Relaxed structures from a DFT study of an adlayer of cod on Si-terminated IrSi(011) (axes b < a < c)

They can include metastable forms and reference structures, such as a clean host or a free molecule. Learned potentials proposed many of the starting structures, and made any amorphous part.

A slab (C32H48Ir48Si48), relaxed in rev-vdW-DF2 with the first 48 atoms held:
176
Lattice="13.176 0 0 -5.5698 11.9409 0 0 0 27.5" pbc="T T F"
Si 6.923 2.416 6
Si -0.296 2.818 6
Si 2.237 5.401 6
Si 8.194 5.803 6
Si -2.449 8.386 6
Si 3.507 8.788 6
Si 6.04 11.371 6
Si -1.179 11.774 6
Ir 0.398 0.6 6.788
Ir 4.62 2.107 6.788
Ir 8.888 3.585 6.788
Ir -0.066 5.092 6.788
Ir 4.201 6.571 6.788
Ir 8.423 8.078 6.788
Ir -0.485 9.556 6.788
Ir 3.737 11.063 6.788
Ir 6.696 0.194 7.05
Ir 10.963 1.672 7.05
Ir 2.009 3.179 7.05
Ir 6.277 4.657 7.05
Ir -2.677 6.164 7.05
Ir 1.59 7.643 7.05
Ir 5.812 9.15 7.05
Ir -3.096 10.628 7.05
Si 2.703 0.961 7.837
Si 8.66 1.364 7.837
Si 11.193 3.947 7.837
Si 3.973 4.349 7.837
Si 6.506 6.932 7.837
Si -0.713 7.334 7.837
Si 1.82 9.917 7.837
Si 7.777 10.319 7.837
Si 12.434 0.724 8.916
Si 5.215 1.126 8.916
Si 7.747 3.709 8.916
Si 0.528 4.111 8.916
Si 3.061 6.694 8.916
Si 9.018 7.096 8.916
Si -1.625 9.68 8.916
Si 4.331 10.082 8.916
Ir 10.131 0.415 9.704
Ir 1.222 1.894 9.704
Ir 5.444 3.401 9.704
Ir 9.712 4.879 9.704
Ir 0.758 6.386 9.704
Ir 5.025 7.864 9.704
Ir -3.929 9.371 9.704
Ir 0.339 10.849 9.704
Ir -2.24 11.93 9.85
Ir 7.498 1.485 9.948
Ir -1.337 3.019 9.95
Ir 2.796 4.435 9.903
Ir 7.132 5.961 9.851
Ir -1.875 7.456 9.947
Ir 2.467 8.989 9.949
Ir 6.598 10.404 9.904
Si 9.521 2.652 10.627
Si 4.828 5.623 10.58
Si 0.149 8.622 10.625
Si -4.545 11.594 10.58
Si 3.501 2.23 10.788
Si -1.217 5.281 10.774
Si 7.302 8.2 10.794
Si 2.586 11.251 10.774
Si 0.131 1.96 11.916
Si 6.019 2.393 11.931
Si 8.623 5.071 11.89
Si 1.311 5.277 11.888
Si 3.94 7.928 11.918
Si -3.357 8.367 11.932
Si -0.746 11.04 11.891
Si 5.115 11.248 11.887
Ir 6.28 4.738 12.286
Ir -3.091 10.712 12.286
Ir 10.928 1.681 12.354
Ir 1.557 7.65 12.352
Ir 3.573 5.669 12.515
Ir 7.376 11.641 12.515
Ir 8.301 2.759 12.594
Ir 2.119 3.075 12.616
Ir -1.072 8.73 12.591
Ir 5.924 9.048 12.624
Ir 6.805 0.204 12.712
Ir -2.571 6.177 12.708
Ir -0.594 4.091 12.787
Ir 3.212 10.058 12.784
Ir 4.154 1.287 12.851
Ir 7.957 7.261 12.859
Si 9.078 0.627 13.478
Si 10.267 3.791 13.502
Si -0.297 6.601 13.476
Si 0.897 9.755 13.502
Si 1.771 0.663 13.623
Si 4.43 3.7 13.632
Si 5.576 6.621 13.634
Si 8.234 9.68 13.642
H 5.274 0.304 14.828
H 1.02 4.162 14.816
H 9.07 6.293 14.819
H 4.833 10.121 14.806
C -0.02 4.514 14.897
C 10.116 5.931 14.88
C 3.791 10.473 14.892
C 0.751 11.886 14.887
C 9.406 0.031 15.234
C 0.024 6.014 15.235
C 10.04 4.431 15.264
C 0.678 10.385 15.267
H 6.968 1.908 15.407
H -0.691 2.551 15.406
C 4.747 4.414 15.432
C 5.259 5.903 15.434
H -2.412 7.895 15.395
H 3.126 8.506 15.395
C -4.588 10.408 15.43
C -4.079 11.897 15.434
H 10.444 0.302 15.5
H 1.061 6.285 15.503
H 9.01 4.209 15.602
H -0.349 10.161 15.608
H 5.554 3.774 15.84
H 7.352 5.527 15.835
C -2.366 6.888 15.848
C 3.086 9.513 15.847
H -3.764 9.782 15.819
H 0.696 0.591 15.871
C 7.017 0.899 15.856
C -0.731 3.56 15.854
H 4.448 6.524 15.855
H 6.509 10.782 15.918
H -2.049 11.332 15.898
H 3.226 1.127 16.014
H 3.02 3.24 16.034
H 2.735 4.979 15.985
C 2.786 0.139 16.247
C 8.469 0.622 16.292
C 11 3.847 16.305
C 3.477 4.216 16.282
C 6.519 6.092 16.289
C -0.916 6.61 16.288
H 6.816 7.156 16.262
H 7.051 9.139 16.273
C 1.643 9.797 16.302
C 7.356 10.2 16.322
H 8.898 1.59 16.602
H 10.575 2.882 16.632
H -0.487 7.579 16.596
H 1.22 8.831 16.627
H 6.39 0.946 16.772
H -0.095 3.504 16.765
H -2.995 6.942 16.761
H 3.725 9.452 16.755
H 10.99 4.481 17.206
H -0.891 5.986 17.197
H 1.634 10.428 17.206
H 2.927 11.935 17.197
C 2.656 0.049 17.787
C 3.669 4.257 17.817
H 6.35 4.545 17.804
C 6.38 5.647 17.767
C 7.554 10.598 17.807
H 7.587 11.698 17.876
H 1.859 0.746 18.104
H 4.477 3.55 18.079
H 3.592 0.434 18.225
H 2.751 3.86 18.282
H 7.289 5.959 18.31
C -3.174 10.61 18.335
C 3.954 5.619 18.394
C 5.154 6.218 18.409
C -4.371 10.01 18.383
H 6.668 10.27 18.376
H -2.302 10.065 18.711
H 3.1 6.154 18.822
H 5.236 7.223 18.839
H 8.739 8.993 18.787

A slab (C40H60Ir48Si48), relaxed in rev-vdW-DF2 with the first 48 atoms held:
196
Lattice="13.176 0 0 -5.5698 11.9409 0 0 0 27.5" pbc="T T F"
Si 6.923 2.416 6
Si -0.296 2.818 6
Si 2.237 5.401 6
Si 8.194 5.803 6
Si -2.449 8.386 6
Si 3.507 8.788 6
Si 6.04 11.371 6
Si -1.179 11.774 6
Ir 0.398 0.6 6.788
Ir 4.62 2.107 6.788
Ir 8.888 3.585 6.788
Ir -0.066 5.092 6.788
Ir 4.201 6.571 6.788
Ir 8.423 8.078 6.788
Ir -0.485 9.556 6.788
Ir 3.737 11.063 6.788
Ir 6.696 0.194 7.05
Ir 10.963 1.672 7.05
Ir 2.009 3.179 7.05
Ir 6.277 4.657 7.05
Ir -2.677 6.164 7.05
Ir 1.59 7.643 7.05
Ir 5.812 9.15 7.05
Ir -3.096 10.628 7.05
Si 2.703 0.961 7.837
Si 8.66 1.364 7.837
Si 11.193 3.947 7.837
Si 3.973 4.349 7.837
Si 6.506 6.932 7.837
Si -0.713 7.334 7.837
Si 1.82 9.917 7.837
Si 7.777 10.319 7.837
Si 12.434 0.724 8.916
Si 5.215 1.126 8.916
Si 7.747 3.709 8.916
Si 0.528 4.111 8.916
Si 3.061 6.694 8.916
Si 9.018 7.096 8.916
Si -1.625 9.68 8.916
Si 4.331 10.082 8.916
Ir 10.131 0.415 9.704
Ir 1.222 1.894 9.704
Ir 5.444 3.401 9.704
Ir 9.712 4.879 9.704
Ir 0.758 6.386 9.704
Ir 5.025 7.864 9.704
Ir -3.929 9.371 9.704
Ir 0.339 10.849 9.704
Ir 2.442 8.936 9.841
Ir 7.505 1.471 9.909
Ir 7.144 6 9.941
Ir -1.893 7.431 9.876
Ir 6.623 10.461 9.899
Ir 3.34 0.032 9.966
Ir -1.383 2.973 9.954
Ir 2.843 4.516 9.965
Si 0.133 8.614 10.566
Si 3.492 2.308 10.723
Si 9.504 2.612 10.707
Si 4.843 5.651 10.668
Si 7.279 8.265 10.735
Si 2.614 11.197 10.737
Si -4.564 11.613 10.665
Si -1.173 5.244 10.753
Si 8.535 4.964 11.848
Si 0.048 2.125 11.885
Si 6.063 2.322 11.881
Si 1.321 5.354 11.92
Si 3.886 7.929 11.897
Si -3.436 8.317 11.883
Si -0.794 10.898 11.897
Si 5.103 11.373 11.898
Ir 1.528 7.71 12.269
Ir 6.205 4.697 12.38
Ir -3.181 10.657 12.422
Ir -2.6 6.111 12.519
Ir -1.173 8.653 12.477
Ir 5.893 9.121 12.496
Ir 6.806 0.077 12.562
Ir 2.147 3.113 12.56
Ir 4.15 1.091 12.741
Ir 10.98 1.718 12.688
Ir 8.309 2.698 12.711
Ir 3.524 5.654 12.72
Ir 3.233 10.119 12.734
Ir 7.401 11.723 12.66
Ir -0.543 4.314 12.842
Ir 7.899 7.079 12.808
Si 1.778 0.901 13.334
Si 10.246 3.927 13.398
Si 4.439 3.512 13.541
Si 8.049 9.553 13.485
Si 8.984 0.455 13.633
Si -0.283 6.735 13.633
Si 5.594 6.842 13.572
Si 0.846 9.646 13.556
H 11.75 0.139 14.728
H -3.431 7.551 14.744
H 5.775 0.807 14.801
C 11.217 1.113 14.79
C 4.785 1.299 14.825
C 3.373 6.263 14.831
H 2.821 7.217 14.806
H -0.393 2.617 14.943
C 8.65 7.532 14.876
H 7.094 3.047 15.021
H 1.516 5.193 15.077
C 4.944 2.758 15.236
H -1.954 11.473 15.214
C 9.814 0.789 15.329
H 2.892 4.185 15.319
H 8.732 5.425 15.265
C 4.795 6.547 15.303
C 8.183 8.938 15.263
C 0.072 7.53 15.427
C 0.362 9.069 15.364
C 2.522 5.191 15.532
C 12.109 2.063 15.623
H 5.252 5.596 15.623
H 7.138 8.915 15.609
H -0.577 9.596 15.615
C 3.846 0.49 15.706
H 9.335 1.724 15.675
H 7.187 6.137 15.689
C 8.267 6.318 15.722
H 1 7.037 15.744
H -3.176 10.007 15.705
H 2.882 1.026 15.825
C 6.32 3.095 15.816
H 10.65 3.65 15.889
H 2.463 9.232 15.864
H 4.179 2.995 15.992
H 4.569 8.564 16.044
H 4.501 10.7 16.018
H -1.367 6.092 16.142
H 6.324 4.134 16.184
H -1.933 7.756 16.157
C -4.156 9.824 16.179
H 1.516 10.669 16.196
H -4.659 10.811 16.221
H -0.389 1.462 16.259
C 1.492 9.568 16.276
C -1.059 7.126 16.389
C 4.999 7.605 16.383
C 4.235 11.686 16.441
C 11.397 3.086 16.505
H 6.077 7.774 16.485
H 6.921 1.146 16.564
H -1.046 3.867 16.784
H -0.17 11.574 16.905
H 3.217 11.597 16.851
C 6.747 2.157 16.973
C 4.446 0.149 17.093
C 2.368 5.289 17.071
H 11.809 0.011 17.231
C 8.704 6.36 17.217
H 1.55 4.599 17.349
H 2.031 6.298 17.34
H 9.773 6.608 17.264
H 7.716 2.505 17.368
C 10.774 0.066 17.6
H 8.605 5.328 17.598
H -3.049 8.622 17.565
C -3.903 9.308 17.611
H -1.782 11.339 17.554
C 10.716 2.631 17.765
C 3.602 4.941 17.844
C 4.459 7.278 17.801
H 1.662 8.079 17.81
C 1.462 9.158 17.761
C -0.788 7.155 17.919
H 3.413 7.591 17.86
C 4.669 1.269 18.071
C 5.717 2.108 18.059
H 3.736 3.892 18.117
H 0.165 6.637 18.11
C 7.901 7.282 18.089
C 10.482 1.398 18.243
C 4.545 5.831 18.181
H -3.581 10.156 18.237
C 8.131 8.592 18.258
H 2.308 9.657 18.266
H 10.369 3.465 18.388
H -1.559 6.531 18.401
H 5.112 11.212 18.358
H 5.006 7.906 18.524
C 0.198 9.406 18.516
H 7.043 6.839 18.597
C -0.789 8.505 18.592
H 5.429 5.478 18.724
H 5.786 2.873 18.84
H 3.925 1.377 18.868
H 7.447 9.174 18.886
H 0.095 10.357 19.049
H 9.956 1.346 19.203
H -1.663 8.747 19.201

A slab (C40H60Ir48Si48), relaxed in rev-vdW-DF2 with the first 48 atoms held:
196
Lattice="13.176 0 0 -5.5698 11.9409 0 0 0 27.5" pbc="T T F"
Si 6.923 2.416 6
Si -0.296 2.818 6
Si 2.237 5.401 6
Si 8.194 5.803 6
Si -2.449 8.386 6
Si 3.507 8.788 6
Si 6.04 11.371 6
Si -1.179 11.774 6
Ir 0.398 0.6 6.788
Ir 4.62 2.107 6.788
Ir 8.888 3.585 6.788
Ir -0.066 5.092 6.788
Ir 4.201 6.571 6.788
Ir 8.423 8.078 6.788
Ir -0.485 9.556 6.788
Ir 3.737 11.063 6.788
Ir 6.696 0.194 7.05
Ir 10.963 1.672 7.05
Ir 2.009 3.179 7.05
Ir 6.277 4.657 7.05
Ir -2.677 6.164 7.05
Ir 1.59 7.643 7.05
Ir 5.812 9.15 7.05
Ir -3.096 10.628 7.05
Si 2.703 0.961 7.837
Si 8.66 1.364 7.837
Si 11.193 3.947 7.837
Si 3.973 4.349 7.837
Si 6.506 6.932 7.837
Si -0.713 7.334 7.837
Si 1.82 9.917 7.837
Si 7.777 10.319 7.837
Si 12.434 0.724 8.916
Si 5.215 1.126 8.916
Si 7.747 3.709 8.916
Si 0.528 4.111 8.916
Si 3.061 6.694 8.916
Si 9.018 7.096 8.916
Si -1.625 9.68 8.916
Si 4.331 10.082 8.916
Ir 10.131 0.415 9.704
Ir 1.222 1.894 9.704
Ir 5.444 3.401 9.704
Ir 9.712 4.879 9.704
Ir 0.758 6.386 9.704
Ir 5.025 7.864 9.704
Ir -3.929 9.371 9.704
Ir 0.339 10.849 9.704
Ir -2.249 11.917 9.842
Ir 2.821 4.464 9.901
Ir 7.112 5.954 9.898
Ir 2.458 8.988 9.942
Ir 6.599 10.417 9.881
Ir 7.539 1.536 9.962
Ir -1.346 3.011 9.968
Ir -1.84 7.5 9.956
Si -4.564 11.602 10.575
Si 3.489 2.235 10.711
Si 9.53 2.67 10.71
Si -1.183 5.281 10.723
Si 4.8 5.621 10.686
Si 0.156 8.633 10.672
Si 2.606 11.249 10.735
Si 7.321 8.206 10.762
Si 3.862 7.942 11.844
Si 0.043 1.943 11.909
Si 5.985 2.307 11.852
Si 8.545 5.035 11.897
Si 1.352 5.314 11.886
Si -3.37 8.332 11.908
Si -0.797 10.912 11.901
Si 5.067 11.33 11.888
Ir -3.161 10.685 12.269
Ir 1.513 7.686 12.386
Ir 6.796 0.099 12.517
Ir 10.837 1.743 12.481
Ir 2.08 3.065 12.503
Ir 6.181 4.722 12.455
Ir -2.541 6.096 12.504
Ir 5.933 9.096 12.523
Ir 7.325 11.642 12.506
Ir 4.08 1.144 12.737
Ir 8.144 2.727 12.714
Ir 3.599 5.719 12.735
Ir -1.165 8.643 12.715
Ir -0.569 4.073 12.782
Ir 3.26 10.036 12.782
Ir 7.968 7.243 12.851
Si 4.281 3.452 13.376
Si 5.603 6.892 13.384
Si 8.962 0.581 13.546
Si -0.268 6.484 13.541
Si 1.716 0.664 13.591
Si 10.24 3.914 13.566
Si 8.228 9.706 13.649
Si 0.949 9.806 13.553
H 7.254 4.436 14.598
C 7.894 3.544 14.739
H 5.16 10.337 14.701
H 1.198 3.846 14.76
C 0.187 4.284 14.831
C -1.241 9.311 14.809
H -1.79 10.263 14.77
C 4.063 10.368 14.828
H 6.275 2.131 14.968
H 2.42 6.146 14.966
H -3.057 8.175 15.046
H 9.076 6.19 15.117
C 9.256 4.032 15.233
C 0.294 5.752 15.236
H 4.006 8.248 15.16
H -0.903 2.475 15.299
H -1.632 7.244 15.346
C 0.178 9.585 15.287
C 3.668 11.774 15.272
C 1.311 0.09 15.434
C -4.494 10.479 15.445
C -2.062 8.232 15.518
C 7.098 2.541 15.578
H 2.523 9.059 15.615
C 3.613 9.158 15.647
H -3.51 10.044 15.644
H 0.368 0.604 15.697
H 11.153 0.729 15.698
H 0.6 8.641 15.667
H 2.658 11.741 15.704
C -0.663 3.442 15.768
C 1.665 6.158 15.781
H 7.721 1.683 15.857
H 9.673 3.294 15.933
C 9.245 5.414 15.893
H 0.067 11.664 15.881
H 2.723 1.614 16.014
H -1.614 3.954 15.967
H -0.466 5.954 16.009
H 1.621 7.197 16.142
H 6.668 10.102 16.114
H -2.208 11.934 16.132
C 10.173 0.607 16.194
H 9.76 1.618 16.31
H 10.247 5.614 16.314
C 0.395 10.697 16.306
C 2.46 0.591 16.35
H 2.412 4.26 16.541
H 7.184 5.64 16.512
H 7.814 8.837 16.535
C 7.693 9.937 16.487
H 1.473 10.782 16.483
H 5.888 4.023 16.613
H 1.026 2.742 16.88
C 6.468 3.119 16.873
C 2.183 5.266 16.936
C 8.177 5.602 16.993
C -2.257 8.381 17.044
C 0.034 3.149 17.119
C 4.047 9.105 17.142
H 5.736 2.376 17.235
H 5.135 9.257 17.206
H 3.137 5.687 17.296
H -3.047 7.668 17.331
H -2.657 9.378 17.261
H 8.329 6.588 17.463
H 3.861 8.071 17.48
H 5.58 11.175 17.508
C 10.395 0.016 17.599
H -0.536 2.34 17.607
H -1.339 10.746 17.582
C -0.277 10.494 17.68
H 7.496 11.603 17.83
C 2.269 0.693 17.895
C -1.05 8.137 17.895
C 7.745 10.533 17.912
C 7.467 3.409 17.958
C 8.215 4.518 18.024
C 1.18 5.187 18.046
C 3.308 10.053 18.045
H 1.308 1.189 18.093
C 0.184 4.29 18.085
H 10.826 0.8 18.247
C -0.173 9.098 18.218
C 3.629 11.339 18.244
H 3.043 1.39 18.259
H -0.895 7.122 18.271
H 0.155 11.223 18.388
H 2.422 9.653 18.539
H 6.932 10.063 18.494
H 7.602 2.634 18.721
C -4.171 10.42 18.705
C -3.236 11.377 18.718
H 8.944 4.624 18.835
H 1.215 5.977 18.804
H 8.564 0.017 18.888
H -0.564 4.364 18.882
H 0.67 8.841 18.865
H -4.037 9.532 19.33
H -2.372 11.25 19.375

A slab (C48H72Ir48Si48), relaxed in rev-vdW-DF2 with the first 48 atoms held:
216
Lattice="13.176 0 0 -5.5698 11.9409 0 0 0 27.5" pbc="T T F"
Si 6.923 2.416 6
Si -0.296 2.818 6
Si 2.237 5.401 6
Si 8.194 5.803 6
Si -2.449 8.386 6
Si 3.507 8.788 6
Si 6.04 11.371 6
Si -1.179 11.774 6
Ir 0.398 0.6 6.788
Ir 4.62 2.107 6.788
Ir 8.888 3.585 6.788
Ir -0.066 5.092 6.788
Ir 4.201 6.571 6.788
Ir 8.423 8.078 6.788
Ir -0.485 9.556 6.788
Ir 3.737 11.063 6.788
Ir 6.696 0.194 7.05
Ir 10.963 1.672 7.05
Ir 2.009 3.179 7.05
Ir 6.277 4.657 7.05
Ir -2.677 6.164 7.05
Ir 1.59 7.643 7.05
Ir 5.812 9.15 7.05
Ir -3.096 10.628 7.05
Si 2.703 0.961 7.837
Si 8.66 1.364 7.837
Si 11.193 3.947 7.837
Si 3.973 4.349 7.837
Si 6.506 6.932 7.837
Si -0.713 7.334 7.837
Si 1.82 9.917 7.837
Si 7.777 10.319 7.837
Si 12.434 0.724 8.916
Si 5.215 1.126 8.916
Si 7.747 3.709 8.916
Si 0.528 4.111 8.916
Si 3.061 6.694 8.916
Si 9.018 7.096 8.916
Si -1.625 9.68 8.916
Si 4.331 10.082 8.916
Ir 10.131 0.415 9.704
Ir 1.222 1.894 9.704
Ir 5.444 3.401 9.704
Ir 9.712 4.879 9.704
Ir 0.758 6.386 9.704
Ir 5.025 7.864 9.704
Ir -3.929 9.371 9.704
Ir 0.339 10.849 9.704
Ir 2.795 4.434 9.895
Ir 7.129 5.964 9.861
Ir 2.456 8.97 9.947
Ir 6.598 10.404 9.894
Ir -2.244 11.935 9.861
Ir 7.539 1.548 9.956
Ir -1.346 3.003 9.952
Ir -1.833 7.517 9.964
Si 4.819 5.625 10.581
Si -4.553 11.597 10.578
Si 9.532 2.667 10.705
Si -1.193 5.28 10.702
Si 0.157 8.638 10.705
Si 2.615 11.252 10.681
Si 3.484 2.232 10.802
Si 7.293 8.199 10.8
Si 0.09 1.914 11.901
Si 5.973 2.365 11.932
Si 8.553 5.023 11.902
Si 1.283 5.295 11.867
Si 3.9 7.876 11.9
Si -3.395 8.334 11.939
Si -0.826 11.002 11.897
Si 5.085 11.263 11.86
Ir 6.209 4.724 12.29
Ir -3.169 10.698 12.291
Ir 10.868 1.698 12.435
Ir 1.497 7.677 12.431
Ir 6.825 0.138 12.45
Ir 3.518 5.634 12.506
Ir -2.55 6.106 12.482
Ir 7.318 11.605 12.497
Ir 2.108 3.049 12.614
Ir 5.917 9.019 12.603
Ir 8.192 2.717 12.729
Ir -0.553 4.041 12.729
Ir -1.176 8.7 12.738
Ir 3.247 10.007 12.696
Ir 4.133 1.239 12.858
Ir 7.939 7.206 12.857
Si 9.017 0.519 13.511
Si 10.298 3.891 13.514
Si -0.357 6.507 13.501
Si 0.923 9.886 13.505
Si 1.692 0.66 13.609
Si 5.506 6.614 13.622
Si 4.395 3.675 13.661
Si 8.199 9.648 13.657
H 1.339 4.147 14.696
H 7.496 4.356 14.74
H 5.134 10.114 14.666
C 4.032 10.223 14.726
H -1.898 10.335 14.731
C 8.127 3.459 14.813
C 0.244 4.302 14.764
C -1.235 9.464 14.824
H 3.841 8.126 14.989
H 6.482 2.101 15.142
H -0.077 2.228 15.152
C -0.039 5.724 15.209
H -2.831 8.064 15.216
C 0.144 9.95 15.249
C 3.701 11.62 15.217
C 9.52 3.873 15.258
H 2.367 8.974 15.334
C 1.112 0.031 15.415
H 5.29 0.127 15.359
C 4.979 5.97 15.441
H 0.088 0.421 15.546
H 8.046 1.433 15.489
H -1.472 3.212 15.481
C 4.858 4.419 15.455
H 9.221 5.997 15.517
C 3.45 9.03 15.469
C -4.541 10.417 15.451
C 7.458 2.339 15.601
C -0.387 3.188 15.582
H 5.864 4.026 15.627
H 3.974 6.382 15.622
H -1.237 7.462 15.558
H -3.53 10.043 15.646
H 2.682 11.564 15.626
H -1.03 5.704 15.682
H 1.964 6.361 15.685
C -1.857 8.348 15.653
H 9.969 3.036 15.811
H 11.231 0.32 15.86
H 0.619 9.185 15.88
C 0.123 11.267 16.013
H 3.103 0.496 16.108
H 2.004 1.829 16.099
H 2.871 3.891 16.137
C 9.59 5.134 16.108
H 7.005 6.303 16.102
C 0.956 6.416 16.134
H 5.998 7.71 16.1
H 6.644 9.853 16.097
C 10.194 0.334 16.24
H 0.704 7.485 16.173
H 9.919 1.394 16.324
H 1.145 11.566 16.282
C 2.072 0.765 16.38
H 10.637 5.351 16.357
C 5.999 6.646 16.388
C 3.91 3.815 16.508
H 7.917 8.72 16.546
C 7.677 9.797 16.486
H 4.125 2.732 16.568
C 3.715 8.944 16.986
H -1.766 11.05 16.995
C 7.211 2.518 17.122
C -0.089 3.173 17.101
H 7.721 5.026 17.143
C -2.09 8.551 17.177
H 4.789 9.073 17.183
H 0.999 3.212 17.264
H 6.539 3.373 17.264
H 3.451 7.915 17.275
H -2.848 9.335 17.307
C -0.725 11.199 17.295
H 6.636 1.629 17.43
C 8.781 5.048 17.415
H -0.435 2.188 17.452
H -2.563 7.614 17.519
H 1.676 5.025 17.605
C 1.01 5.891 17.589
H 5.315 10.857 17.713
C 4.597 11.68 17.674
H 4.892 0.236 17.809
H 3.601 5.477 17.837
C 2.901 9.886 17.808
H 7.278 11.43 17.831
C 1.913 0.743 17.928
C -0.775 4.215 17.923
C 3.908 4.424 17.927
C 5.872 6.655 17.943
C 7.637 10.391 17.91
H 8.941 5.976 17.992
C 8.354 2.693 18.082
C -0.956 8.875 18.114
H 1.926 9.517 18.124
C 3.279 11.13 18.124
H 0.9 1.096 18.168
C -0.293 5.439 18.164
H 1.477 6.662 18.226
H 4.896 7.086 18.207
C -0.388 10.085 18.227
H 2.595 1.521 18.313
C 9.019 3.842 18.266
H -1.735 3.928 18.345
H 6.619 7.389 18.294
H 10.535 0.508 18.374
H 3.113 3.913 18.5
H 6.868 9.834 18.474
H 8.584 1.857 18.747
C 5.168 4.38 18.725
C 6.044 5.39 18.737
C -4.274 10.386 18.7
C -3.424 11.419 18.704
H 2.601 11.76 18.708
H -0.878 6.122 18.786
H -0.648 8.1 18.819
H 0.342 10.265 19.02
H 9.74 3.903 19.085
H 5.359 3.494 19.339
H -4.05 9.502 19.308
H -2.525 11.357 19.321
H 6.93 5.305 19.371
